Relaxed structures: Fm-3m TiC(100) on I41/a HfGeO4(001)

5 cells of TiC(100) on 2 of HfGeO4(001), with [031] along [110]; the film is strained by +0.2% and +0.2% in the plane and +0.1% along its normal. The learned potential PET-MAD placed the film on the substrate, for up to three pairs of terminations. DFT then relaxed up to 6 Å on each side of the interface, with the rest of the substrate held and the rest of the film rigid, and the same atoms of each slab alone.

The interface (30 C, 14 Ge, 14 Hf, 56 O and 30 Ti atoms), relaxed in r2SCAN+rVV10:
144
Lattice="4.8456 4.8456 0 -4.8456 4.8456 0 0 0 44.8" pbc="T T F"
O 1.048 1.24 7.23
O -1.05 3.604 7.231
O 1.048 6.085 7.23
O -1.05 8.45 7.231
Ge 0 4.843 7.95
Ge 0 9.689 7.95
Hf 2.422 2.421 8.206
Hf 2.422 7.267 8.206
O -3.602 3.966 8.899
O 1.244 3.966 8.899
O -1.242 5.724 8.9
O 3.603 5.724 8.9
O 1.32 1.579 9.922
O -1.321 3.266 9.922
O 1.32 6.425 9.922
O -1.321 8.111 9.922
Ge 0 2.422 10.738
Hf -2.423 4.844 10.734
Hf 2.423 4.844 10.734
Ge 0 7.268 10.738
O -0.841 1.115 11.589
O 0.842 3.731 11.589
O -0.841 5.961 11.589
O 0.842 8.576 11.589
O -1.584 3.724 12.503
O 3.261 3.724 12.503
O -3.261 5.968 12.503
O 1.584 5.968 12.503
Hf 0 0 13.366
Ge -2.423 2.423 13.366
Ge 2.423 2.423 13.366
Hf 0 4.846 13.366
O -1.122 1.584 14.23
O 1.122 3.261 14.23
O -1.122 6.43 14.23
O 1.122 8.107 14.23
O -1.122 4.007 15.116
O 3.724 4.007 15.116
O -3.724 5.684 15.116
O 1.122 5.684 15.116
Hf 0 2.423 15.979
Ge -2.423 4.846 15.979
Ge 2.423 4.846 15.979
Hf 0 7.268 15.979
O -3.261 3.545 16.843
O 1.584 3.545 16.843
O -1.584 6.147 16.843
O 3.261 6.147 16.843
O 0.839 1.301 17.729
O -0.839 3.545 17.729
O 0.839 6.147 17.729
O -0.839 8.39 17.729
Ge 0 0 18.593
Hf -2.423 2.423 18.593
Hf 2.423 2.423 18.593
Ge 0 4.846 18.593
O -3.528 3.998 19.402
O -1.313 5.676 19.405
O 1.264 4.004 19.503
O 3.54 5.688 19.458
O 1.297 1.57 20.307
O 1.264 6.43 20.376
O -1.311 8.124 20.377
O -1.257 3.226 20.492
Hf -2.435 4.844 21.084
Ge 0.065 2.368 21.275
Hf 2.364 4.933 21.252
Ge -0.05 7.288 21.335
O -0.776 5.775 21.994
O 1.057 8.481 22.008
O -0.716 0.991 22.075
O 0.995 3.531 22.232
O -2.986 5.624 22.936
O -1.085 8.012 22.952
O 1.718 5.864 23.113
Ge -1.549 6.41 23.686
Hf 0.123 9.529 23.736
Hf 1.03 4.011 24.351
O -0.745 2.692 24.468
Ge 2.429 6.799 24.594
O -0.333 5.59 24.67
O 1.322 8.294 24.653
O 2.103 2.285 24.803
O 3.111 4.868 24.75
C 2.113 6.708 26.603
C 0.194 0.864 26.741
C 1.061 3.862 26.684
Ti -0.806 2.867 26.786
Ti -3.712 3.832 26.782
Ti 3.128 4.747 26.773
C -1.822 4.792 26.841
Ti 0.065 5.777 26.776
Ti -2.764 6.716 26.768
C -0.809 7.704 26.838
Ti 0.156 0.912 28.925
C -0.818 2.833 28.89
C -3.714 3.798 28.928
Ti 1.124 3.823 28.911
Ti -1.8 4.781 28.936
C 3.047 4.789 28.915
C 0.16 5.76 28.911
C -2.771 6.735 28.935
Ti 2.092 6.71 28.922
Ti -0.816 7.688 28.931
C 0.147 0.902 31.073
Ti -0.818 2.845 31.085
Ti -3.728 3.809 31.075
C 1.113 3.816 31.07
C -1.783 4.781 31.081
Ti 3.06 4.786 31.081
Ti 0.15 5.746 31.078
Ti -2.758 6.728 31.077
C 2.093 6.719 31.064
C -0.819 7.692 31.089
Ti 0.15 0.907 33.237
C -0.819 2.842 33.244
C -3.726 3.811 33.244
Ti 1.119 3.814 33.237
Ti -1.788 4.783 33.237
C 3.058 4.781 33.244
C 0.15 5.75 33.244
C -2.757 6.719 33.244
Ti 2.088 6.722 33.237
Ti -0.819 7.691 33.237
C 0.148 0.905 35.396
Ti -0.819 2.845 35.38
Ti -3.727 3.814 35.38
C 1.117 3.812 35.396
C -1.79 4.781 35.396
Ti 3.057 4.783 35.38
Ti 0.15 5.752 35.38
Ti -2.758 6.721 35.38
C 2.087 6.719 35.396
C -0.821 7.689 35.396
Ti 0.149 0.906 37.468
Ti 1.118 3.813 37.468
Ti -1.789 4.783 37.468
Ti 2.087 6.721 37.468
Ti -0.82 7.69 37.468
C -0.82 2.844 37.567
C -3.727 3.813 37.567
C 3.057 4.782 37.567
C 0.149 5.751 37.567
C -2.758 6.72 37.567

The strained slab of Fm-3m TiC(100) alone (30 C and 30 Ti atoms), relaxed in r2SCAN+rVV10:
60
Lattice="4.8456 4.8456 0 -4.8456 4.8456 0 0 0 24" pbc="T T F"
C 0.154 0.916 6.595
C 1.123 3.823 6.595
C -1.784 4.793 6.595
C 2.092 6.731 6.596
C -0.815 7.7 6.596
Ti -0.815 2.854 6.682
Ti -3.722 3.824 6.682
Ti 3.061 4.793 6.682
Ti 0.154 5.762 6.682
Ti -2.753 6.731 6.682
Ti 0.154 0.916 8.776
C -0.815 2.854 8.757
C -3.722 3.823 8.757
Ti 1.123 3.824 8.776
Ti -1.784 4.793 8.776
C 3.062 4.793 8.757
C 0.154 5.762 8.757
C -2.753 6.731 8.757
Ti 2.092 6.731 8.775
Ti -0.815 7.7 8.775
C 0.154 0.916 10.913
Ti -0.815 2.854 10.925
Ti -3.722 3.824 10.925
C 1.123 3.823 10.913
C -1.784 4.792 10.913
Ti 3.062 4.793 10.925
Ti 0.154 5.762 10.925
Ti -2.753 6.731 10.925
C 2.093 6.731 10.913
C -0.815 7.7 10.913
Ti 0.155 0.917 13.079
C -0.814 2.853 13.086
C -3.722 3.822 13.086
Ti 1.124 3.824 13.079
Ti -1.784 4.793 13.079
C 3.062 4.791 13.086
C 0.155 5.76 13.086
C -2.752 6.729 13.086
Ti 2.093 6.732 13.079
Ti -0.815 7.701 13.079
C 0.153 0.915 15.238
Ti -0.815 2.855 15.222
Ti -3.722 3.824 15.222
C 1.122 3.822 15.238
C -1.785 4.791 15.238
Ti 3.062 4.793 15.222
Ti 0.154 5.762 15.222
Ti -2.753 6.732 15.222
C 2.091 6.73 15.238
C -0.816 7.699 15.238
Ti 0.154 0.916 17.309
Ti 1.123 3.824 17.309
Ti -1.784 4.793 17.309
Ti 2.092 6.731 17.309
Ti -0.815 7.7 17.309
C -0.815 2.854 17.409
C -3.723 3.823 17.409
C 3.061 4.792 17.409
C 0.154 5.761 17.409
C -2.754 6.73 17.409
